Relaxed surfaces of CdInSnNi9N3 (Amm2)

Miller indices refer to the conventional cell with roughly a = 3.8 Å, b = 5.4 Å, c = 16.3 Å. A slab's termination, or an adsorbate's site, needn't be the most stable one. Unless it was free, the lattice is the bulk crystal's, which may come from another functional.

A (100) slab (3 Cd, 3 In, 9 N, 27 Ni and 3 Sn atoms), relaxed in r2SCAN with the first 21 atoms held:
45
Lattice="5.4329 0 0 2.7165 8.1202 0 0 0 23.9769" pbc="T T F"
Sn 2.716 2.632 5.652
In 5.433 5.517 5.685
Cd 2.716 8.072 5.821
Ni 2.716 0.052 6.065
Ni 5.433 2.839 6.052
Ni 2.716 5.227 6.051
Ni 1.382 1.384 7.845
Ni 4.051 1.384 7.845
Ni 4.087 6.746 7.842
Ni 6.779 6.746 7.842
N 5.433 2.695 7.858
Ni 1.37 4.044 7.914
Ni 4.063 4.044 7.914
N 2.716 5.434 7.861
N 5.433 8.104 7.884
Ni 2.716 0.031 9.779
Sn 2.716 2.693 9.779
Ni 5.433 2.735 9.779
Ni 2.716 5.353 9.779
In 5.433 5.44 9.779
Cd 2.716 8.108 9.779
Ni 1.392 1.388 11.707
Ni 4.041 1.388 11.707
N 5.433 2.687 11.702
Ni 1.374 4.043 11.712
Ni 4.059 4.043 11.712
N 2.716 5.448 11.7
Ni 4.092 6.752 11.696
Ni 6.774 6.752 11.696
N 5.433 8.107 11.703
Ni 2.716 0.035 13.628
Ni 5.433 2.723 13.62
Ni 2.716 5.362 13.62
In 5.433 5.436 13.632
Cd 2.716 8.099 13.647
Sn 2.716 2.704 13.674
Ni 4.079 4.067 15.442
Ni 6.787 4.067 15.442
Ni 1.389 1.387 15.456
Ni 4.044 1.387 15.456
N 2.716 5.446 15.545
Ni 4.114 6.723 15.487
Ni 6.751 6.723 15.487
N 5.433 8.107 15.538
N 5.433 2.691 15.555

A (100) slab with H added as an adsorbate (6 Cd, 1 H, 6 In, 18 N, 54 Ni and 6 Sn atoms), relaxed in r2SCAN with the first 48 atoms held:
91
Lattice="2.7165 8.1202 0 -10.8658 0 0 0 0 23.9769" pbc="T T F"
N -5.433 2.69 5.927
N 0 2.69 5.927
N -8.149 5.445 5.934
N -2.716 5.445 5.934
N -5.433 8.107 5.943
N 0 8.107 5.943
Ni -9.475 1.388 6.024
Ni -6.824 1.388 6.024
Ni -4.042 1.388 6.024
Ni -1.391 1.388 6.024
Ni -6.789 4.064 6.039
Ni -4.077 4.064 6.039
Ni -1.356 4.064 6.039
Ni 1.356 4.064 6.039
Ni -6.751 6.723 5.994
Ni -4.114 6.723 5.994
Ni -1.318 6.723 5.994
Ni 1.318 6.723 5.994
Sn -8.149 2.702 7.812
Sn -2.716 2.702 7.812
In -5.433 5.435 7.847
In 0 5.435 7.847
Cd -8.149 8.099 7.831
Cd -2.716 8.099 7.831
Ni -8.149 0.035 7.854
Ni -2.716 0.035 7.854
Ni -5.433 2.724 7.862
Ni 0 2.724 7.862
Ni -8.149 5.359 7.86
Ni -2.716 5.359 7.86
Ni -9.478 1.383 9.779
Ni -6.821 1.383 9.779
Ni -4.045 1.383 9.779
Ni -1.388 1.383 9.779
N -5.433 2.69 9.779
N 0 2.69 9.779
Ni -9.495 4.047 9.779
Ni -6.804 4.047 9.779
Ni -4.062 4.047 9.779
Ni -1.371 4.047 9.779
N -8.149 5.445 9.779
N -2.716 5.445 9.779
Ni -6.775 6.751 9.779
Ni -4.091 6.751 9.779
Ni -1.342 6.751 9.779
Ni 1.342 6.751 9.779
N -5.433 8.105 9.779
N 0 8.105 9.779
Ni -8.149 0.035 11.69
Ni -2.715 0.033 11.696
Sn -8.149 2.673 11.715
Ni -5.439 2.75 11.697
Sn -2.719 2.666 11.722
Ni 0.005 2.74 11.694
Ni -8.148 5.342 11.694
Ni -2.718 5.347 11.691
In -5.434 5.452 11.705
In 0.002 5.455 11.71
Cd -2.71 8.107 11.717
Cd 2.711 8.11 11.72
Ni -9.488 4.031 13.536
Ni -6.798 4.036 13.542
Ni -4.072 4.038 13.534
Ni -1.373 4.034 13.516
Ni -6.808 1.371 13.642
N -5.431 2.683 13.622
N -0.003 2.687 13.615
N -8.144 5.426 13.612
N -2.72 5.422 13.613
Ni -6.779 6.742 13.638
Ni -4.088 6.737 13.64
N -5.433 8.098 13.588
N 0.001 8.097 13.604
Ni -9.486 1.382 13.658
Ni -4.053 1.372 13.686
Ni -1.385 1.38 13.698
Ni -1.35 6.735 13.66
Ni 1.354 6.738 13.66
Ni -8.148 0.034 15.414
Ni -5.444 2.881 15.425
Ni -0.003 2.904 15.423
Ni -2.724 5.145 15.412
Ni -8.127 5.159 15.416
Ni 0.001 8.105 15.48
Cd -8.15 8.052 15.668
Cd -2.715 8.05 15.666
Sn -8.154 2.597 15.841
Sn -2.719 2.589 15.823
In -5.431 5.528 15.81
In 0.006 5.507 15.763
H 0.001 8.007 16.965

A (100) slab with H added as an adsorbate (6 Cd, 1 H, 6 In, 18 N, 54 Ni and 6 Sn atoms), relaxed in r2SCAN with the first 42 atoms held:
91
Lattice="2.7165 8.1202 0 -10.8658 0 0 0 0 23.9769" pbc="T T F"
Sn -8.149 2.632 5.652
Sn -2.716 2.632 5.652
In -5.433 5.517 5.685
In 0 5.517 5.685
Cd -8.149 8.072 5.821
Cd -2.716 8.072 5.821
Ni -8.149 0.052 6.065
Ni -2.716 0.052 6.065
Ni -5.433 2.839 6.052
Ni 0 2.839 6.052
Ni -8.149 5.227 6.051
Ni -2.716 5.227 6.051
Ni -9.484 1.384 7.845
Ni -6.815 1.384 7.845
Ni -4.051 1.384 7.845
Ni -1.382 1.384 7.845
Ni -6.779 6.746 7.842
Ni -4.087 6.746 7.842
Ni -1.346 6.746 7.842
Ni 1.346 6.746 7.842
N -5.433 2.695 7.858
N 0 2.695 7.858
Ni -9.496 4.044 7.914
Ni -6.803 4.044 7.914
Ni -4.063 4.044 7.914
Ni -1.37 4.044 7.914
N -8.149 5.434 7.861
N -2.716 5.434 7.861
N -5.433 8.104 7.884
N 0 8.104 7.884
Ni -8.149 0.031 9.779
Ni -2.716 0.031 9.779
Sn -8.149 2.693 9.779
Ni -5.433 2.735 9.779
Sn -2.716 2.693 9.779
Ni 0 2.735 9.779
Ni -8.149 5.353 9.779
In -5.433 5.44 9.779
Ni -2.716 5.353 9.779
In 0 5.44 9.779
Cd -8.149 8.108 9.779
Cd -2.716 8.108 9.779
Ni -9.471 1.392 11.71
Ni -6.826 1.382 11.707
Ni -4.042 1.385 11.705
Ni -1.393 1.392 11.71
N -5.433 2.683 11.697
N 0 2.688 11.705
Ni -9.491 4.039 11.714
Ni -6.809 4.041 11.704
Ni -4.056 4.044 11.705
Ni -1.376 4.039 11.715
N -8.15 5.446 11.7
N -2.716 5.449 11.701
Ni -6.773 6.75 11.7
Ni -4.093 6.751 11.701
Ni -1.342 6.754 11.697
Ni 1.342 6.752 11.693
N -5.436 8.104 11.704
N 0.003 8.108 11.702
Ni -5.432 2.731 13.542
Ni -8.153 0.026 13.628
Ni -2.716 0.043 13.623
Ni -0.002 2.72 13.624
Ni -8.146 5.356 13.619
In -5.429 5.418 13.646
Ni -2.717 5.369 13.621
In -0.002 5.436 13.624
Cd -8.15 8.097 13.637
Cd -5.433 0 13.653
Sn -8.12 2.699 13.694
Sn -2.746 2.707 13.692
Ni -9.484 1.38 15.448
Ni -1.349 4.071 15.438
Ni 1.349 4.071 15.439
Ni -6.814 1.362 15.494
Ni -4.047 1.364 15.49
Ni -1.386 1.381 15.452
Ni -6.792 4.08 15.477
Ni -4.073 4.081 15.482
N -8.149 5.443 15.539
N -2.716 5.443 15.542
Ni -6.752 6.727 15.483
Ni -4.1 6.739 15.49
Ni -1.327 6.732 15.48
Ni 1.313 6.719 15.471
N -5.435 8.109 15.533
N 0.002 8.11 15.53
N -0.001 2.693 15.55
N -5.433 2.7 15.976
H -5.432 2.717 17.003

A (100) slab with H added as an adsorbate (6 Cd, 1 H, 6 In, 18 N, 54 Ni and 6 Sn atoms), relaxed in r2SCAN with the first 42 atoms held:
91
Lattice="2.7165 8.1202 0 -10.8658 0 0 0 0 23.9769" pbc="T T F"
Sn -8.149 2.632 5.652
Sn -2.716 2.632 5.652
In -5.433 5.517 5.685
In 0 5.517 5.685
Cd -8.149 8.072 5.821
Cd -2.716 8.072 5.821
Ni -8.149 0.052 6.065
Ni -2.716 0.052 6.065
Ni -5.433 2.839 6.052
Ni 0 2.839 6.052
Ni -8.149 5.227 6.051
Ni -2.716 5.227 6.051
Ni -9.484 1.384 7.845
Ni -6.815 1.384 7.845
Ni -4.051 1.384 7.845
Ni -1.382 1.384 7.845
Ni -6.779 6.746 7.842
Ni -4.087 6.746 7.842
Ni -1.346 6.746 7.842
Ni 1.346 6.746 7.842
N -5.433 2.695 7.858
N 0 2.695 7.858
Ni -9.496 4.044 7.914
Ni -6.803 4.044 7.914
Ni -4.063 4.044 7.914
Ni -1.37 4.044 7.914
N -8.149 5.434 7.861
N -2.716 5.434 7.861
N -5.433 8.104 7.884
N 0 8.104 7.884
Ni -8.149 0.031 9.779
Ni -2.716 0.031 9.779
Sn -8.149 2.693 9.779
Ni -5.433 2.735 9.779
Sn -2.716 2.693 9.779
Ni 0 2.735 9.779
Ni -8.149 5.353 9.779
In -5.433 5.44 9.779
Ni -2.716 5.353 9.779
In 0 5.44 9.779
Cd -8.149 8.108 9.779
Cd -2.716 8.108 9.779
Ni -9.457 1.41 11.699
Ni -6.824 1.396 11.707
Ni -4.041 1.395 11.709
Ni -1.409 1.408 11.698
N -5.432 2.696 11.706
N -0.002 2.699 11.703
Ni -9.494 4.048 11.722
Ni -6.805 4.044 11.723
Ni -4.059 4.044 11.714
Ni -1.374 4.048 11.719
N -8.148 5.44 11.704
N -2.718 5.442 11.704
Ni -6.755 6.733 11.69
Ni -4.095 6.742 11.699
Ni -1.338 6.74 11.699
Ni 1.322 6.73 11.691
N -5.428 8.107 11.698
N -0.006 8.106 11.698
Cd -8.149 8.109 13.499
Ni -8.144 0.025 13.624
Ni -2.722 0.036 13.624
Ni -5.436 2.74 13.625
Ni 0.003 2.752 13.625
Ni -8.151 5.348 13.628
Ni -2.717 5.349 13.626
Cd -2.716 8.104 13.604
Sn -8.162 2.672 13.696
Sn -2.705 2.681 13.696
In -5.444 5.459 13.679
In 0.011 5.468 13.682
Ni -6.801 1.348 15.45
Ni -4.067 1.352 15.441
Ni -1.364 4.049 15.433
Ni -9.497 4.051 15.437
Ni -6.802 4.056 15.43
Ni -4.069 4.054 15.436
Ni -9.584 1.279 15.52
Ni -1.282 1.282 15.519
N -8.149 5.419 15.543
N -2.717 5.439 15.544
Ni -4.07 6.783 15.473
Ni -1.363 6.785 15.484
Ni 1.448 6.859 15.549
N -5.423 8.106 15.536
N -0.011 8.109 15.535
N -5.433 2.698 15.553
N 0 2.716 15.551
Ni -6.884 6.857 15.55
H -8.148 8.094 15.95

A (013) slab (3 Cd, 3 In, 9 N, 27 Ni and 3 Sn atoms), relaxed in r2SCAN with the first 24 atoms held:
45
Lattice="3.8388 0 0 0 11.5043 0 0 0 24.0286" pbc="T T F"
Ni 1.919 0.044 6.038
N 1.919 1.942 5.989
N 1.919 5.775 5.965
N 1.919 9.659 5.976
Ni 0 1.965 6.054
Ni 1.919 3.872 6.064
Ni 0 5.792 6.082
Ni 1.919 7.708 6.081
Ni 0 9.619 6.066
Sn 0 7.718 7.847
Cd 0 0.045 7.886
Ni 1.919 1.984 7.899
In 0 3.864 7.88
Ni 1.919 5.821 7.901
Ni 1.919 9.57 7.896
Ni 0 1.943 9.84
N 1.919 1.976 9.807
Ni 1.919 3.883 9.796
Ni 0 5.843 9.775
N 1.919 5.778 9.84
Ni 1.919 7.718 9.799
Ni 0 9.615 9.838
N 1.919 9.647 9.806
Ni 1.919 0.049 9.86
Sn 0 0.064 11.739
Ni 1.919 1.919 11.731
Cd 0 3.899 11.742
Ni 1.919 5.852 11.738
Ni 1.919 9.645 11.731
In 0 7.703 11.773
Ni 1.919 0.066 13.576
N 1.919 1.994 13.639
N 1.919 5.796 13.646
Ni 0 9.679 13.607
Ni 0 1.978 13.694
Ni 1.919 3.882 13.675
Ni 0 5.784 13.678
Ni 1.919 7.72 13.692
N 1.919 9.626 13.657
Ni 1.919 1.974 15.464
Ni 1.919 5.688 15.462
Ni 1.919 9.765 15.455
Cd 0 7.756 15.726
In 0 0.05 15.845
Sn 0 3.884 15.821

A (013) slab with H added as an adsorbate (6 Cd, 1 H, 6 In, 18 N, 54 Ni and 6 Sn atoms), relaxed in r2SCAN with the first 48 atoms held:
91
Lattice="7.6775 0 0 0 11.5043 0 0 0 24.0286" pbc="T T F"
Ni 1.919 0.044 6.038
Ni 5.758 0.044 6.038
N 1.919 1.942 5.989
N 5.758 1.942 5.989
N 1.919 5.775 5.965
N 5.758 5.775 5.965
N 1.919 9.659 5.976
N 5.758 9.659 5.976
Ni 0 1.965 6.054
Ni 3.839 1.965 6.054
Ni 1.919 3.872 6.064
Ni 5.758 3.872 6.064
Ni 0 5.792 6.082
Ni 3.839 5.792 6.082
Ni 1.919 7.708 6.081
Ni 5.758 7.708 6.081
Ni 0 9.619 6.066
Ni 3.839 9.619 6.066
Sn 0 7.718 7.847
Sn 3.839 7.718 7.847
Cd 0 0.045 7.886
Cd 3.839 0.045 7.886
Ni 1.919 1.984 7.899
Ni 5.758 1.984 7.899
In 0 3.864 7.88
In 3.839 3.864 7.88
Ni 1.919 5.821 7.901
Ni 5.758 5.821 7.901
Ni 1.919 9.57 7.896
Ni 5.758 9.57 7.896
Ni 0 1.943 9.84
Ni 3.839 1.943 9.84
N 1.919 1.976 9.807
N 5.758 1.976 9.807
Ni 1.919 3.883 9.796
Ni 5.758 3.883 9.796
Ni 0 5.843 9.775
N 1.919 5.778 9.84
Ni 3.839 5.843 9.775
N 5.758 5.778 9.84
Ni 1.919 7.718 9.799
Ni 5.758 7.718 9.799
Ni 0 9.615 9.838
N 1.919 9.647 9.806
Ni 3.839 9.615 9.838
N 5.758 9.647 9.806
Ni 1.919 0.049 9.86
Ni 5.758 0.049 9.86
Sn 0.016 0.06 11.74
Sn 3.823 0.06 11.74
Ni 1.919 1.928 11.733
Ni 5.758 1.928 11.726
Cd 3.851 3.904 11.739
Cd 7.666 3.904 11.739
Ni 1.919 5.85 11.739
Ni 5.758 5.86 11.737
Ni 1.919 9.649 11.732
Ni 5.758 9.639 11.728
In 0.004 7.705 11.775
In 3.835 7.705 11.775
Ni 5.758 0.056 13.495
N 1.919 1.989 13.64
N 5.758 1.975 13.635
Ni 1.919 3.874 13.631
N 5.758 5.787 13.637
Ni 0.002 9.674 13.624
Ni 3.837 9.674 13.624
Ni 1.919 0.062 13.66
Ni 0.002 1.981 13.678
Ni 3.837 1.981 13.678
Ni 5.758 3.863 13.725
N 1.919 5.784 13.651
Ni 3.841 5.779 13.681
Ni 7.675 5.779 13.681
Ni 1.919 7.698 13.692
Ni 5.758 7.72 13.694
N 1.919 9.614 13.652
N 5.758 9.623 13.652
Ni 5.758 9.876 15.434
Ni 5.758 1.814 15.456
Ni 1.919 2.063 15.466
Ni 1.919 5.612 15.455
Ni 5.758 5.701 15.462
Ni 1.919 9.656 15.508
Cd 3.858 7.755 15.714
Cd 7.659 7.755 15.714
In 0.068 0.037 15.846
In 3.77 0.037 15.846
Sn 3.882 3.867 15.831
Sn 7.634 3.867 15.831
H 1.919 9.508 16.99

A (013) slab with H added as an adsorbate (6 Cd, 1 H, 6 In, 18 N, 54 Ni and 6 Sn atoms), relaxed in r2SCAN with the first 42 atoms held:
91
Lattice="7.6775 0 0 0 11.5043 0 0 0 24.0286" pbc="T T F"
In 0 0.051 5.689
In 3.839 0.051 5.689
Sn 0 3.888 5.717
Sn 3.839 3.888 5.717
Cd 0 7.759 5.813
Cd 3.839 7.759 5.813
Ni 1.919 1.977 6.067
Ni 5.758 1.977 6.067
Ni 1.919 5.695 6.073
Ni 5.758 5.695 6.073
Ni 1.919 9.764 6.079
Ni 5.758 9.764 6.079
Ni 0 1.976 7.841
Ni 3.839 1.976 7.841
Ni 1.919 7.721 7.849
Ni 5.758 7.721 7.849
N 1.919 1.995 7.891
N 5.758 1.995 7.891
Ni 1.919 3.883 7.857
Ni 5.758 3.883 7.857
Ni 0 5.789 7.86
N 1.919 5.798 7.888
Ni 3.839 5.789 7.86
N 5.758 5.798 7.888
N 1.919 9.628 7.875
N 5.758 9.628 7.875
Ni 0 9.677 7.928
Ni 3.839 9.677 7.928
Ni 1.919 0.069 7.955
Ni 5.758 0.069 7.955
Sn 0 0.065 9.803
Sn 3.839 0.065 9.803
Ni 1.919 1.93 9.794
Ni 5.758 1.93 9.794
Cd 0 3.899 9.802
Cd 3.839 3.899 9.802
Ni 1.919 5.829 9.793
Ni 5.758 5.829 9.793
In 0 7.706 9.775
In 3.839 7.706 9.775
Ni 1.919 9.661 9.794
Ni 5.758 9.661 9.794
Ni 1.908 0.048 11.65
Ni 5.77 0.048 11.65
Ni 0 1.939 11.715
N 1.917 1.979 11.726
Ni 3.839 1.969 11.685
N 5.76 1.979 11.726
Ni 1.93 3.884 11.749
Ni 5.748 3.884 11.749
N 1.924 5.778 11.694
N 5.753 5.778 11.694
Ni 1.919 7.714 11.746
Ni 5.759 7.714 11.746
Ni 0 9.601 11.723
N 1.916 9.643 11.729
Ni 3.839 9.581 11.7
N 5.762 9.643 11.729
Ni 0 5.846 11.751
Ni 3.839 5.847 11.767
Cd 3.839 0.051 13.532
Ni 1.884 1.984 13.639
Ni 5.794 1.984 13.639
In 0 3.894 13.629
Ni 1.946 5.817 13.639
Ni 5.732 5.817 13.639
Ni 1.904 9.574 13.645
Ni 5.773 9.574 13.645
Cd 0 0.037 13.696
In 3.839 3.828 13.689
Sn 0 7.694 13.68
Sn 3.839 7.741 13.706
Ni 1.915 7.712 15.442
Ni 5.763 7.712 15.442
N 1.908 1.944 15.541
N 5.77 1.944 15.541
Ni 0 2.005 15.452
Ni 1.892 3.864 15.457
Ni 5.786 3.864 15.457
Ni 0 5.783 15.471
Ni 3.839 5.794 15.452
Ni 0 9.585 15.464
Ni 3.839 9.74 15.533
Ni 2.058 0.04 15.559
Ni 5.619 0.04 15.559
Ni 3.839 1.829 15.556
N 1.923 5.772 15.571
N 5.754 5.772 15.571
N 1.905 9.65 15.559
N 5.773 9.65 15.559
H 3.839 0.064 15.967

A (013) slab with H added as an adsorbate (6 Cd, 1 H, 6 In, 18 N, 54 Ni and 6 Sn atoms), relaxed in r2SCAN with the first 42 atoms held:
91
Lattice="7.6775 0 0 0 11.5043 0 0 0 24.0286" pbc="T T F"
In 0 0.051 5.689
In 3.839 0.051 5.689
Sn 0 3.888 5.717
Sn 3.839 3.888 5.717
Cd 0 7.759 5.813
Cd 3.839 7.759 5.813
Ni 1.919 1.977 6.067
Ni 5.758 1.977 6.067
Ni 1.919 5.695 6.073
Ni 5.758 5.695 6.073
Ni 1.919 9.764 6.079
Ni 5.758 9.764 6.079
Ni 0 1.976 7.841
Ni 3.839 1.976 7.841
Ni 1.919 7.721 7.849
Ni 5.758 7.721 7.849
N 1.919 1.995 7.891
N 5.758 1.995 7.891
Ni 1.919 3.883 7.857
Ni 5.758 3.883 7.857
Ni 0 5.789 7.86
N 1.919 5.798 7.888
Ni 3.839 5.789 7.86
N 5.758 5.798 7.888
N 1.919 9.628 7.875
N 5.758 9.628 7.875
Ni 0 9.677 7.928
Ni 3.839 9.677 7.928
Ni 1.919 0.069 7.955
Ni 5.758 0.069 7.955
Sn 0 0.065 9.803
Sn 3.839 0.065 9.803
Ni 1.919 1.93 9.794
Ni 5.758 1.93 9.794
Cd 0 3.899 9.802
Cd 3.839 3.899 9.802
Ni 1.919 5.829 9.793
Ni 5.758 5.829 9.793
In 0 7.706 9.775
In 3.839 7.706 9.775
Ni 1.919 9.661 9.794
Ni 5.758 9.661 9.794
Ni 1.919 0.049 11.652
Ni 5.758 0.05 11.657
Ni 3.841 1.95 11.701
Ni 7.675 1.95 11.701
N 1.919 1.975 11.724
N 5.758 1.982 11.727
Ni 1.919 3.879 11.742
N 1.919 5.774 11.685
N 5.758 5.781 11.696
Ni 1.919 7.721 11.724
N 1.919 9.647 11.729
Ni 3.84 9.599 11.712
N 5.758 9.643 11.731
Ni 7.676 9.599 11.712
Ni 5.758 3.884 11.755
Ni 3.842 5.845 11.757
Ni 7.675 5.845 11.757
Ni 5.758 7.718 11.75
Ni 1.919 5.829 13.543
Cd 3.845 0.049 13.638
Cd 7.672 0.049 13.638
Ni 1.919 1.99 13.631
Ni 5.758 2.004 13.637
Ni 5.758 5.823 13.64
Ni 1.919 9.576 13.639
Ni 5.758 9.558 13.642
In 0.018 3.884 13.669
In 3.821 3.884 13.669
Sn 0.022 7.701 13.706
Sn 3.817 7.701 13.706
Ni 1.919 0.048 15.477
Ni 5.758 0.046 15.497
N 5.758 1.941 15.542
Ni 0 1.972 15.475
N 1.919 1.952 15.535
Ni 3.839 1.972 15.475
Ni 1.919 3.867 15.509
Ni 5.758 3.87 15.477
Ni 3.849 5.792 15.484
Ni 7.667 5.792 15.484
Ni 1.919 7.728 15.502
Ni 5.758 7.714 15.453
Ni 0 9.624 15.465
Ni 3.839 9.624 15.465
N 5.758 5.776 15.569
N 1.919 9.663 15.555
N 5.758 9.664 15.557
N 1.919 5.783 15.998
H 1.919 5.788 17.024
